Relaxed structures: NbZr on amorphous HfSiO4

The learned potential PET-MAD made the oxide and the electrode by melting and quenching. DFT then relaxed the atoms toward forces of 0.1 eV/Å.

A periodic stack of oxide and electrode (Hf19Nb30O76Si19Zr29), relaxed in r2SCAN:
173
Lattice="10.5 0 0 0 10.5 0 0 0 26.076" pbc="T T T"
Hf 3.54 7.871 0.188
O 6.657 2.297 0.262
O 7.282 7.099 0.267
Si 9.791 1.707 0.439
O 0.73 0.904 0.476
O 1.672 8.949 0.642
O 5.506 9.09 0.719
Hf 5.534 0.797 1.049
O 0.237 6.402 1.2
Hf 10.169 8.283 1.213
O 5.833 4.826 1.253
Si 6.848 8.285 1.26
O 8.29 9.099 1.404
O 3.563 0.972 1.502
O 3.28 3.808 1.536
O 3.754 6.483 1.554
O 8.707 4.713 1.67
Si 4.308 5.02 1.833
O 9.04 1.85 1.884
Hf 7.203 3.461 1.978
Hf 1.924 10.397 2.122
Si 9.847 5.63 2.309
O 6.749 0.247 2.48
O 5.496 2.341 2.554
O 0.017 9.781 2.619
O 6.581 7.631 2.737
O 3.033 8.853 2.799
O 9.159 7.049 2.955
Hf 8.592 0.08 3.085
Hf 3.663 2.525 3.052
O 4.326 4.737 3.499
O 0.23 4.942 3.464
O 2.407 0.927 3.797
Si 7.803 7.543 3.806
O 7.223 3.974 3.929
Si 2.992 8.184 4.277
O 8.084 9.008 4.409
O 1.608 7.361 4.488
O 4.228 7.143 4.626
O 8.864 0.984 4.833
Si 4.238 5.541 4.933
O 7.555 6.433 4.929
O 3.728 2.418 5.116
Hf 1.024 5.612 5.145
Si 7.088 4.908 5.217
O 3.105 9.42 5.34
Si 3.041 0.767 5.428
O 2.871 5.133 5.676
O 5.54 5.021 5.76
O 0.048 3.605 6.002
O 1.558 0.903 6.178
Hf 10.194 1.565 6.194
Zr 7.426 10.369 6.376
O 8.022 4.387 6.455
O 10.218 6.028 6.585
Zr 4.966 2.012 6.888
Si 9.59 4.574 6.911
Zr 4.441 9.582 7.126
Nb 1.75 0.18 8.236
Zr 8.012 2.452 8.412
O 9.58 4.107 8.461
Zr 9.505 10.21 8.67
Nb 6.242 0.402 8.989
Zr 3.894 6.144 8.962
Zr 6.944 8.244 8.984
Nb 3.441 1.521 9.503
Zr 1.142 7.329 9.789
Zr 0.38 2.558 9.853
Zr 5.736 3.45 9.872
Zr 8.821 5.41 10.076
Zr 4.016 9.057 10.055
Nb 3.112 4.279 10.813
Nb 8.301 0.784 11.026
Zr 5.922 6.238 11.064
Nb 9.243 8.108 11.056
Zr 1.165 10.188 11.155
Nb 5.196 1.461 11.781
Nb 3.141 6.939 11.838
Nb 7.902 3.386 11.901
Zr 6.566 9.09 12.096
Zr 0.379 4.78 12.259
Nb 2.461 2.326 12.36
Nb 10.065 1.821 12.769
Nb 5.359 3.971 12.92
Nb 0.684 7.622 12.962
Nb 3.937 9.944 12.987
Zr 8.231 6.247 13.201
Nb 9.409 9.712 13.312
Nb 7.074 1.174 13.913
Nb 2.823 4.911 13.95
Zr 5.244 6.824 13.996
Zr 1.679 0.027 14.347
Nb 8.565 3.603 14.645
Nb 1.074 2.989 14.74
Nb 4.062 2.112 14.994
Zr 7.458 8.552 15.003
Nb 0.135 5.697 15.264
Zr 2.457 7.569 15.296
Nb 9.464 0.935 15.553
Nb 5.37 4.265 15.604
Zr 4.723 9.769 15.725
Zr 10.344 8.723 16.226
Zr 7.802 5.707 16.43
Nb 1.921 1.396 16.919
Nb 2.462 4.427 16.902
Zr 7.102 2.155 16.974
Nb 10.196 3.395 17.143
Zr 4.575 6.783 17.137
Nb 7.473 9.842 17.196
Nb 4.553 0.824 17.948
Nb 1.639 6.664 17.986
Nb 4.486 3.216 18.076
Zr 2.268 9.364 18.277
O 7.914 6.135 18.352
Zr 9.854 0.7 18.498
O 7.264 8.684 18.988
O 5.484 6.801 19.266
Si 7.089 7.093 19.305
Zr 1.699 2.478 19.501
O 5.314 3.946 20.035
Hf 4.026 5.587 19.961
O 4.871 0.088 20.093
O 2.038 6.314 20.078
Hf 6.958 10.377 20.139
O 10.155 8.27 20.448
O 7.03 1.882 20.474
O 2.407 9.646 20.628
O 9.054 0.332 20.686
O 7.762 6.83 20.761
Si 3.596 0.177 21.094
Si 6.281 3.211 21.111
O 10.106 5.702 21.061
Si 9.296 7.096 21.124
O 1.639 3.971 21.151
Si 1.209 5.532 21.206
O 2.857 1.639 21.279
Hf 0.393 9.908 21.327
Hf 8.964 2.334 21.413
O 7.688 3.913 21.557
O 7.002 9.141 21.737
O 4.126 5.726 21.962
O 5.455 2.715 22.41
O 4.221 10.308 22.567
Hf 1.583 2.577 22.709
O 1.591 6.128 22.654
O 9.168 7.683 22.691
Si 7.601 8.325 22.969
O 10.042 3.216 23.109
O 1.2 8.892 23.131
O 7.834 1.541 23.306
O 10.154 0.308 23.41
O 6.856 7.02 23.502
Hf 3.468 5.537 23.77
O 2.348 1.052 23.931
O 2.434 3.865 23.856
Si 3.825 0.288 24.038
Hf 0.468 7.093 24.039
Si 8.649 0.36 24.072
O 7.854 9.456 24.113
Hf 6.215 2.694 24.243
Si 9.428 3.989 24.456
O 5.156 4.383 24.505
O 9.925 5.499 24.512
O 7.778 4.117 24.556
O 4.992 1.069 24.844
Hf 1.177 9.985 24.82
Hf 6.51 5.881 25.027
O 4.7 6.81 25.038
O 2.211 6.868 25.026
O 3.302 9.57 24.971
O 10.2 8.546 25.299
O 8.838 0.73 25.629
O 9.961 3.103 25.719

A periodic stack of oxide and electrode (Hf19Nb30O76Si19Zr29), relaxed in r2SCAN:
173
Lattice="10.5 0 0 0 10.5 0 0 0 26.3803" pbc="T T T"
O 8.771 0.63 0.252
O 1.347 4.093 0.286
O 2.57 10.252 0.346
O 5.13 0.566 0.387
O 3.806 5.051 0.402
O 1.78 7.296 0.38
O 3.385 2.415 0.844
O 7.446 8.557 0.901
Si 2.776 3.957 0.976
Hf 5.634 9.18 0.995
Hf 1.282 9.15 1.19
Hf 8.476 6.945 1.362
O 9.729 2.683 1.482
Si 9.465 1.102 1.627
O 9.463 5.107 1.729
O 5.875 3.481 1.892
O 6.794 6.024 1.909
O 0.249 0.238 2.084
Hf 4.963 1.834 2.222
O 4.402 8.356 2.345
O 6.182 0.159 2.623
O 2.738 4.123 2.579
Si 6.353 4.76 2.803
O 9.683 7.721 2.765
O 8.583 1.005 3.003
O 2.194 9.579 3.164
Hf 9.524 3.789 3.265
O 7.634 4.193 3.605
Si 3.498 8.687 3.601
Si 7.401 0.075 3.7
O 1.059 2.452 3.786
O 5.147 5.206 3.839
Si 1.874 3.881 3.906
O 0.656 4.961 4.011
O 7.779 9.022 3.955
O 4.736 1.984 4.141
Si 9.209 8.26 4.235
Hf 0.861 0.434 4.331
O 2.886 7.399 4.39
O 10.248 9.388 4.699
O 4.343 9.54 4.705
O 7.172 0.816 5.089
O 2.96 4.079 5.094
Si 4.43 4.781 5.221
O 9.478 3.661 5.323
O 9.006 7.074 5.361
O 2.186 0.136 5.808
Hf 5.79 1.836 5.987
Si 2.845 7.11 5.985
O 5.482 3.881 6.053
Hf 10.2 5.429 6.078
Si 3.614 9.918 6.099
O 4.088 6.063 6.231
O 1.398 6.613 6.444
O 3.294 8.472 6.819
O 4.514 0.502 6.862
Zr 9.487 2.525 7.051
Zr 8.139 7.214 7.541
Zr 1.339 0.851 7.852
Zr 6.505 4.437 7.895
Nb 0.463 7.158 8.493
Zr 9.033 10.059 8.618
Nb 4.691 6.508 8.686
Nb 9.393 4.89 8.872
Zr 7.322 1.916 8.977
Zr 1.688 3.87 8.969
Zr 4.728 0.977 9.064
Nb 3.258 8.572 9.414
Zr 6.354 8.826 9.582
Nb 0.808 9.433 10.121
Zr 10.165 2.146 10.156
Zr 4.508 4.136 10.279
Nb 7 6.112 10.331
Nb 1.93 6.478 10.6
Nb 9.24 7.769 10.582
Zr 2.507 1.047 10.762
Nb 7.424 3.717 11.037
Zr 7.658 0.375 11.553
Nb 4.561 6.869 11.595
Zr 10.273 4.919 11.689
Nb 4.708 9.542 11.88
Nb 2.333 3.437 12.201
Zr 5.058 1.85 12.307
Nb 2.225 8.738 12.442
Zr 0.051 0.228 12.588
Nb 7.522 8.472 12.595
Nb 5.361 4.381 13.135
Nb 7.901 5.941 13.062
Zr 8.428 2.934 13.391
Nb 10.442 7.657 13.366
Zr 2.32 5.653 13.842
Nb 2.872 0.874 13.993
Zr 5.48 6.926 14.402
Nb 0.71 2.615 14.467
Nb 5.776 9.836 14.47
Zr 8.646 0.441 14.692
Nb 9.739 5.216 14.877
Nb 3.207 8.479 15.083
Nb 6.118 1.95 15.152
Nb 3.565 3.351 15.316
Nb 6.654 4.514 15.51
Zr 0.752 10.045 15.544
Zr 8.344 7.911 15.56
Nb 1.113 7.138 16.084
Nb 4.069 0.504 16.486
Zr 8.925 3.047 16.601
Nb 1.391 4.431 16.609
Nb 5.363 8.36 16.9
Zr 3.956 5.978 16.97
Zr 7.063 10.494 17.113
Zr 1.597 1.827 17.346
Nb 9.979 6.178 17.651
Zr 5.204 3.098 17.779
Zr 7.207 5.697 17.939
Zr 2.365 9.063 17.93
O 0.439 1.405 19.428
O 1.097 9.379 19.692
O 10.045 6.588 19.934
O 4.752 2.961 19.986
O 10.054 3.892 20.057
O 7.676 5.351 20.124
O 2.12 2.815 20.435
Si 0.335 0.147 20.528
Si 9.248 5.255 20.491
Si 0.477 2.702 20.649
Hf 5.894 4.516 20.759
O 9.562 9.568 20.892
Si 3.59 2.4 20.973
Hf 0.594 7.902 21.098
O 3.762 0.842 21.347
O 4.644 5.882 21.256
O 2.567 8.257 21.547
O 10.163 1.547 21.575
O 1.313 0.002 21.922
O 1.398 5.987 21.972
O 9.418 5.288 22.119
O 3.862 3.313 22.309
O 7.012 0.149 22.418
O 0.762 3.424 22.437
O 6.744 4.041 22.506
Hf 3.331 6.635 22.466
O 7.349 7.786 22.556
Hf 8.549 9.354 22.58
Hf 3.255 9.924 22.601
Si 0.365 4.977 22.792
O 10.237 8.082 23.013
O 4.683 8.226 23.027
Hf 0.731 1.486 23.453
Si 6.165 7.854 23.666
Si 6.357 0.253 23.883
Si 3.612 3.592 23.888
O 9.485 0.171 23.95
O 4.745 0.429 23.962
O 3.415 5.208 24.01
O 2.195 0.173 24.148
O 2.317 7.495 24.206
O 2.445 2.597 24.428
Hf 6.531 4.426 24.376
O 0.339 5.285 24.366
O 6.056 6.404 24.4
O 6.686 9.226 24.507
O 7.25 1.358 24.705
O 4.937 3.217 24.747
Hf 0.383 7.501 24.947
O 9.988 2.321 24.957
Si 8.825 1.161 25.109
O 8.058 4.084 25.473
Hf 3.513 1.049 25.622
Hf 3.404 6.705 25.779
O 9.448 6.484 26.02
O 4.667 8.124 26.017
O 0.012 9.053 26.063
Hf 9.909 4.371 26.235

A periodic stack of oxide and electrode (Hf19Nb30O76Si19Zr29), relaxed in r2SCAN:
173
Lattice="10.5 0 0 0 10.5 0 0 0 26.0507" pbc="T T T"
O 9.98 2.247 0.203
Hf 1.44 2.561 0.304
O 3.854 5.615 0.511
O 8.082 9.165 0.494
Hf 10.425 6.187 0.737
O 1.327 7.625 0.947
Si 2.22 8.961 0.942
Si 5.239 8.672 1.497
O 7.439 3.015 1.708
O 3.645 8.702 1.713
O 1.475 10.201 1.735
O 8.991 6.941 1.792
O 5.797 7.192 1.887
O 2.352 2.441 2.049
Hf 4.591 5.695 2.242
O 0.306 4.908 2.297
O 4.797 3.487 2.492
Hf 8.214 8.578 2.478
O 6.13 9.571 2.53
Si 6.451 3.363 2.882
Si 3.582 2.395 3.052
O 9.987 9.165 3.055
O 6.556 5.016 3.175
Si 0.792 10.095 3.228
O 4.335 1.017 3.297
O 3.292 6.219 3.618
O 0.296 0.952 3.948
Si 0.011 5.014 3.852
O 6.589 2.439 4.179
O 7.549 7.366 4.182
O 1.961 9.441 4.177
O 8.95 5.067 4.271
O 7.838 10.174 4.345
Hf 5.807 0.159 4.378
Si 7.497 5.764 4.378
O 3.135 2.992 4.492
O 0.734 6.361 4.508
O 0.616 3.774 4.736
Si 2.325 6.385 4.892
Hf 9.235 0.837 5.212
O 4.518 9.274 5.186
Si 2.035 3.597 5.509
Si 2.908 9.241 5.456
O 6.74 5.163 5.679
O 2.534 5.121 5.906
O 2.674 7.646 5.86
Nb 7.992 8.521 6.097
O 5.514 1.177 6.188
Hf 6.428 3.191 6.296
O 8.255 2.123 6.405
O 2.592 10.191 6.739
O 1.942 2.714 6.852
O 4.543 3.475 6.9
Zr 9.839 6.495 7.19
Zr 5.492 8.284 7.267
Hf 3.724 1.599 7.358
Zr 7.087 0.44 7.606
Zr 10.376 9.68 7.559
Nb 7.226 5.604 7.87
Nb 1.814 6.546 8.173
Nb 8.697 3.286 8.43
Zr 4.433 4.695 8.605
Zr 1.406 3.582 8.919
Zr 7.934 8.12 9.026
Zr 3.013 9.334 8.962
Zr 6.387 2.415 9.834
Nb 8.709 0.293 9.903
Nb 0.357 8.315 9.925
Nb 5.623 9.965 9.919
Zr 0.934 0.816 10.139
Nb 3.507 1.829 10.158
Nb 9.849 5.672 10.255
Nb 2.371 6.357 10.639
Zr 5.164 7.25 10.594
Nb 7.158 5.041 10.734
Nb 9.32 2.76 11.161
Nb 4.405 4.178 11.529
Nb 8.059 7.69 11.75
Nb 1.025 4.295 11.895
Zr 2.643 9.253 12.039
Nb 7.417 10.454 12.206
Nb 10.055 10.146 12.308
Zr 4.822 0.993 12.415
Zr 2.001 1.825 12.924
Zr 6.968 2.943 12.904
Zr 0.397 7.26 12.884
Nb 6.262 5.943 13.321
Zr 3.342 6.233 13.323
Zr 8.988 5.081 13.558
Nb 5.467 8.6 13.586
Nb 9.638 2.076 14.005
Nb 1.301 4.426 14.534
Zr 8.257 8.386 14.634
Zr 0.903 9.883 14.706
Zr 4.475 3.502 14.752
Nb 3.749 0.162 14.892
Nb 6.57 0.795 15.085
Nb 5.424 6.473 15.739
Nb 1.801 2.169 15.785
Nb 7.308 3.343 15.821
Zr 2.743 7.878 15.765
Nb 0.157 6.415 15.983
Nb 9.374 0.869 16.222
Nb 9.911 3.546 16.517
Zr 5.803 9.162 16.733
Zr 7.967 6.172 16.872
Nb 4.653 1.74 17.063
Zr 2.722 4.893 17.098
Zr 10.087 8.749 17.278
Zr 1.989 0.18 17.517
Zr 7.301 1.2 18.033
Zr 5.724 4.347 18.029
Si 0.578 6.348 18.534
O 6.774 9.536 18.613
O 1.982 5.485 19.008
O 7.857 7.063 19.208
O 0.713 8.012 19.273
Si 4.427 0.132 19.359
O 9.12 9.366 19.501
O 2.969 1.034 19.589
Si 7.65 8.624 19.61
O 10.222 5.597 19.82
O 3.871 9.114 19.879
O 6.298 4.795 20.057
O 0.774 10.497 20.304
Hf 8.26 5.328 20.422
Si 10.499 9.048 20.352
O 1.12 2.775 20.46
O 5.458 0.566 20.559
Si 1.721 1.302 20.588
O 3.455 4.345 20.942
Hf 1.484 4.751 20.962
O 7.119 8.77 21.133
O 8.714 3.561 21.18
O 2.027 6.692 21.481
Hf 3.499 8.088 21.504
Hf 5.146 4.544 21.745
O 10.192 8.437 21.784
O 5.833 2.756 22.113
O 4.931 6.746 22.059
O 2.235 1.238 22.181
O 7.569 6.126 22.233
Hf 6.082 0.835 22.397
O 8.003 1.257 22.399
Si 8.821 2.631 22.489
O 10.31 5.591 22.567
Hf 6.452 7.918 22.74
O 2.12 9.028 22.702
O 10.336 2.149 22.827
O 4.673 9.345 22.755
O 1.913 3.817 23.123
Hf 0.846 7.317 23.099
Si 1.38 2.307 23.168
O 8.442 3.604 23.785
Hf 3.066 10.359 23.841
O 4.594 1.311 23.9
O 4.675 4.244 23.871
Hf 8.785 5.709 23.919
O 6.969 9.655 23.914
O 2.461 6.673 24.103
O 1.707 1.468 24.548
O 7.311 7.316 24.57
Si 4.851 2.772 24.691
O 10.139 6.975 24.752
Hf 2.967 4.999 24.883
O 6.325 2.655 25.298
Si 7.1 8.831 25.327
O 2.608 9.535 25.521
O 3.531 2.953 25.644
Hf 8.245 3.105 25.921
O 1.254 4.475 25.869
O 8.824 4.99 25.875
O 5.581 8.92 25.976

A periodic stack of oxide and electrode (Hf19Nb30O76Si19Zr29), relaxed in r2SCAN:
173
Lattice="10.5 0 0 0 10.5 0 0 0 25.6598" pbc="T T T"
O 6.383 2.672 0.073
Hf 3.156 5.778 0.125
Si 0.116 2.528 0.164
O 3.03 0.565 0.326
O 0.079 0.907 0.369
Hf 4.402 2.278 0.49
O 9.174 7.164 0.667
Si 7.716 3.245 0.83
O 7.555 4.804 1.077
O 6.448 8.244 1.063
O 1.36 5.671 1.316
O 0.831 3.123 1.455
O 9.195 9.529 1.524
O 1.22 9.471 1.638
Si 10.383 0.063 1.733
Si 2.747 10.159 1.676
Hf 0.347 7.253 1.807
O 3.869 9.039 1.847
O 5.568 0.778 1.974
O 3.666 5.901 2.111
Hf 7.851 6.427 2.136
O 7.83 2.322 2.216
O 3.764 2.936 2.206
Hf 2.226 4.082 2.528
Hf 5.564 9.159 2.938
O 2.641 0.651 2.95
Si 6.587 1.559 2.982
O 10.344 0.915 3.087
O 9.624 6.452 3.079
O 1.803 7.311 3.508
O 7.367 8.025 3.546
Si 3.32 6.565 3.591
O 7.182 5.269 3.674
O 7.118 0.174 3.793
O 4.507 7.616 4.021
O 6.11 2.549 4.118
O 1.05 3.526 4.081
O 2.979 5.136 4.33
Si 3.346 0.769 4.398
Hf 9.965 2.393 4.441
O 4.597 10.227 4.416
O 3.549 2.279 4.938
Si 8.282 7.985 4.921
O 9.837 8.494 4.923
Si 7.686 5.048 5.162
O 8.918 3.949 5.305
Si 7.499 0.193 5.418
O 9.009 0.734 5.447
O 2.387 0.057 5.512
Hf 1.02 7.098 5.538
O 8.14 6.566 5.704
O 7.438 9.101 5.87
Hf 0.371 10.179 5.947
O 0.6 2.006 6.035
Hf 5.331 2.88 5.981
Hf 2.107 3.615 5.969
Zr 3.464 8.682 5.984
O 6.526 1.111 6.291
O 6.632 4.473 6.281
O 1.423 5.418 6.554
O 3.946 4.183 6.845
Nb 3.17 0.356 7.778
Zr 3.453 6.189 7.789
Zr 8.947 3.891 7.892
Zr 6.751 8.104 8.076
Zr 0.77 1.839 8.28
Zr 1.131 8.72 8.283
Zr 6.207 1.087 8.448
Zr 3.498 2.913 8.716
Nb 0.851 5.183 8.693
Zr 6.194 4.505 8.752
Zr 9.285 10.425 9.252
Nb 4.297 9.122 9.459
Nb 8.059 2.582 10.193
Zr 8.722 6.029 10.218
Nb 1.955 7.266 10.237
Nb 0.207 3.436 10.621
Zr 5.569 7.109 10.601
Zr 2.121 10.443 10.602
Nb 4.89 1.572 10.826
Zr 3.225 4.94 10.836
Zr 7.198 9.611 10.922
Zr 6.017 4.487 11.943
Zr 10.331 8.608 11.953
Nb 2.483 2.433 12.06
Zr 10.021 1.116 12.279
Nb 3.099 7.672 12.384
Zr 7.083 1.724 12.771
Nb 8.899 3.922 12.809
Zr 0.684 5.688 12.852
Nb 4.81 10.148 12.909
Nb 8.204 6.564 13.09
Nb 2.112 10.421 13.372
Nb 5.561 7.247 13.606
Nb 4.433 2.453 13.731
Nb 3.602 5.129 13.973
Zr 7.824 9.575 14.024
Nb 1.226 3.078 14.424
Nb 6.692 4.304 14.804
Nb 10.273 7.79 14.969
Nb 2.497 8.136 15.024
Nb 0.184 0.07 15.145
Nb 8.945 2.099 15.134
Nb 9.509 4.925 15.508
Nb 2.89 1.032 15.64
Nb 6.015 1.153 15.677
Nb 7.724 7.217 15.788
Zr 4.991 9.255 15.909
Nb 1.788 5.624 15.958
Nb 4.947 6.454 16.11
Zr 4.156 3.577 16.551
Zr 8.567 9.96 17.001
Nb 7.322 2.676 17.136
Nb 1.409 9.439 17.262
Zr 0.699 3.12 17.403
Zr 10.266 6.866 17.744
Zr 7.479 5.196 17.77
Zr 3.226 7.691 18.209
Zr 3.769 0.773 18.305
O 10.034 9.127 18.526
O 4.141 3.106 18.674
Si 5.712 3.437 19.198
O 6.796 2.101 19.338
O 1.052 3.629 19.518
O 6.392 4.943 19.543
O 8.172 10.415 19.659
O 0.057 6.26 19.902
O 5.561 10.372 19.887
Si 9.606 9.729 19.983
O 2.888 1.442 20.208
Si 6.909 0.771 20.26
Hf 2.977 3.537 20.424
O 3.49 5.541 20.376
O 4.502 7.901 20.398
O 1.625 8.378 20.46
O 0.141 0.229 20.653
Hf 10.056 4.386 20.742
O 5.179 3.343 20.848
Si 0.414 7.445 20.93
O 9.478 8.37 20.971
Si 5.216 9.241 21.038
Hf 2.041 10.348 21.061
Si 4.288 6.532 21.355
Hf 6.859 4.485 21.584
O 6.616 8.789 21.677
O 6.972 1.008 21.83
O 8.533 5.754 21.831
O 5.749 6.133 21.976
O 4.118 9.964 21.997
O 10.479 3.011 22.091
O 2.486 3.586 22.342
O 0.739 6.848 22.4
Hf 7.95 7.586 22.506
O 3.385 6.919 22.648
O 1.94 1.103 22.845
Si 1.316 2.641 22.943
O 7.151 3.436 23.188
O 1.966 9.111 23.152
Si 1.988 7.491 23.258
Hf 6.713 1.615 23.728
O 9.231 8.497 23.679
Hf 3.426 10.393 23.937
O 4.745 1.413 24.128
O 6.929 7.761 24.318
O 0.946 2.878 24.497
O 4.634 9.053 24.742
O 7.643 0.203 24.766
O 1.934 7.041 24.798
Si 5.615 7.901 25.284
O 4.912 6.494 25.386
Hf 8.363 8.967 25.355
O 3.473 3.892 25.461
O 9.059 2.97 25.635

A periodic stack of oxide and electrode (Hf19Nb30O76Si19Zr29), relaxed in r2SCAN:
173
Lattice="10.5 0 0 0 10.5 0 0 0 27.0002" pbc="T T T"
O 5.596 2.502 0.059
O 3.711 0.599 0.153
O 1.462 9.591 0.454
O 6.94 4.701 0.58
O 4.419 8.276 0.62
O 9.987 2.563 0.779
Si 5.82 3.692 1.114
O 4.372 4.488 1.314
O 7.328 7.303 1.445
O 9.382 10.287 1.529
O 9.332 5.71 1.765
Hf 0.782 6.111 1.756
Hf 7.674 9.198 1.891
O 5.887 9.966 1.935
O 1.708 4.272 2.007
O 3.008 6.43 1.968
Si 1.694 9.571 2.06
Si 4.68 8.893 2.188
Si 3.154 4.844 2.396
Hf 10.003 1.617 2.485
O 6.202 3.122 2.561
O 0.831 8.255 2.558
O 3.217 9.461 2.583
O 1.205 0.46 2.772
O 8.151 1.465 3.237
Hf 7.893 6.159 3.259
O 5.248 8.001 3.407
O 8.464 8.223 3.523
O 8.473 4.033 3.603
Si 7.366 2.82 3.659
O 0.682 6.034 3.725
O 3.506 4.638 3.95
O 0.306 2.452 4.185
Hf 10.348 7.806 4.372
O 3.635 1.651 4.49
O 6.388 5.781 4.495
Hf 1.857 0.947 4.885
O 9.075 6.141 4.936
Hf 10.187 4.275 5.033
O 6.649 2.833 5.106
O 0.282 9.831 5.051
Si 2.989 5.236 5.4
Hf 5.422 7.434 5.391
O 3.513 6.747 5.575
Hf 4.773 2.586 5.771
O 1.477 4.839 5.849
O 0.834 7.668 6.09
O 2.495 9.896 6.225
O 3.822 4.244 6.407
Zr 7.428 5.178 6.456
O 5.124 9.081 6.514
O 1.751 2.042 6.574
O 7.078 7.214 6.613
Si 0.92 9.334 6.624
Nb 10.292 1.26 7.287
O 4.569 1.465 7.281
Nb 8.877 3.015 7.782
Zr 1.42 3.866 7.933
Zr 3.439 8.393 7.921
Si 5.94 9.646 7.941
Nb 0.307 6.908 7.995
Zr 2.71 0.933 8.305
Nb 4.428 5.239 8.301
Zr 7.19 7.292 8.764
Nb 0.235 9.627 9.018
Zr 5.642 1.75 9.142
Zr 8.111 0.012 9.31
Nb 6.596 4.401 9.301
Nb 9.286 5.084 9.261
Nb 2.124 6.534 9.785
Nb 0.452 1.788 9.977
Nb 3.393 3.62 10.114
Nb 5.018 9.466 10.283
Nb 10.042 7.62 10.698
Nb 8.493 2.716 10.871
Zr 4.809 6.537 10.947
Zr 2.12 9.592 10.96
Zr 0.551 4.632 11.371
Nb 3.663 1.416 11.545
Nb 7.466 8.513 11.51
Nb 6.67 0.778 11.922
Nb 9.612 10.436 12.02
Zr 8.112 5.667 12.134
Zr 5.846 3.5 12.25
Nb 1.006 1.95 12.68
Zr 2.303 7.215 12.835
Zr 3.087 4.247 12.895
Zr 4.681 9.492 13.206
Nb 10.057 7.804 13.43
Nb 8.938 2.902 13.498
Zr 5.531 6.452 13.764
Nb 1.976 10.255 14.008
Nb 7.658 8.813 14.178
Nb 0.573 4.941 14.283
Zr 4.227 1.786 14.584
Nb 7.119 1.149 14.665
Nb 9.981 0.112 14.84
Nb 8.842 5.964 15.146
Nb 1.428 2.539 15.441
Zr 6.445 4.119 15.559
Zr 1.81 7.677 15.645
Zr 3.386 5.004 15.673
Nb 6.665 7.342 16.138
Zr 4.7 9.78 16.324
Zr 9.18 2.883 16.369
Nb 7.748 10.365 16.687
Nb 0.733 4.939 16.874
Zr 9.539 8.196 16.89
Zr 1.408 0.097 16.981
Zr 6.111 1.9 17.503
Zr 3.392 2.617 17.482
Zr 8.178 5.48 17.947
Zr 5.08 6.049 17.978
Zr 6.875 8.577 18.667
O 8.969 7.745 19.04
O 0.221 9.698 19.692
O 8.137 4.741 20.139
O 4.853 5.579 20.067
Si 9.825 8.455 20.218
O 1.804 1.29 20.781
Hf 6.695 6.02 20.824
O 9.399 2.359 20.862
Hf 10.475 0.704 21.025
O 3.729 3.023 21.058
O 0.065 7.383 21.135
Si 9.001 3.875 21.238
O 8.877 9.351 21.306
O 2.114 5.9 21.405
Hf 3.734 4.917 21.498
O 10.327 4.727 21.574
Si 3.047 1.71 21.712
Si 0.607 6.091 21.929
O 6.321 9.291 21.927
O 4.133 0.563 22.009
O 7.817 7.084 22.116
Si 7.748 8.662 22.323
O 8.038 3.888 22.56
O 5.263 5.742 22.688
O 0.301 0.203 22.88
O 6.867 1.567 23.033
Hf 5.585 0.132 23.202
O 2.467 2.139 23.181
O 0.621 6.337 23.521
Si 7.346 2.96 23.695
O 3.471 4.431 23.693
O 7.937 9.15 23.896
Si 5.015 4.997 24.13
O 6.031 3.756 24.247
Si 0.83 10.333 24.337
Si 2.561 3.201 24.369
O 2.421 10.243 24.567
O 1.076 3.561 24.782
O 8.358 2.708 24.919
O 0.253 8.864 24.862
O 5.58 9.02 24.941
O 4.887 0.881 24.997
Si 7.159 8.633 25.263
Hf 0.747 6.868 25.386
O 0.065 0.765 25.495
O 4.815 5.728 25.529
O 7.393 7.071 25.497
O 2.731 7.727 25.62
O 3.371 2.867 25.723
Hf 10.01 3.095 25.878
Hf 3.73 9.56 25.893
O 9.71 5.105 25.958
Si 4.409 1.756 26.277
O 7.88 9.407 26.553
Hf 10.032 9.639 26.712
O 1.736 5.801 26.805
Hf 3.629 6.482 26.941
O 10.021 7.553 26.939
Hf 8.263 6.076 26.991
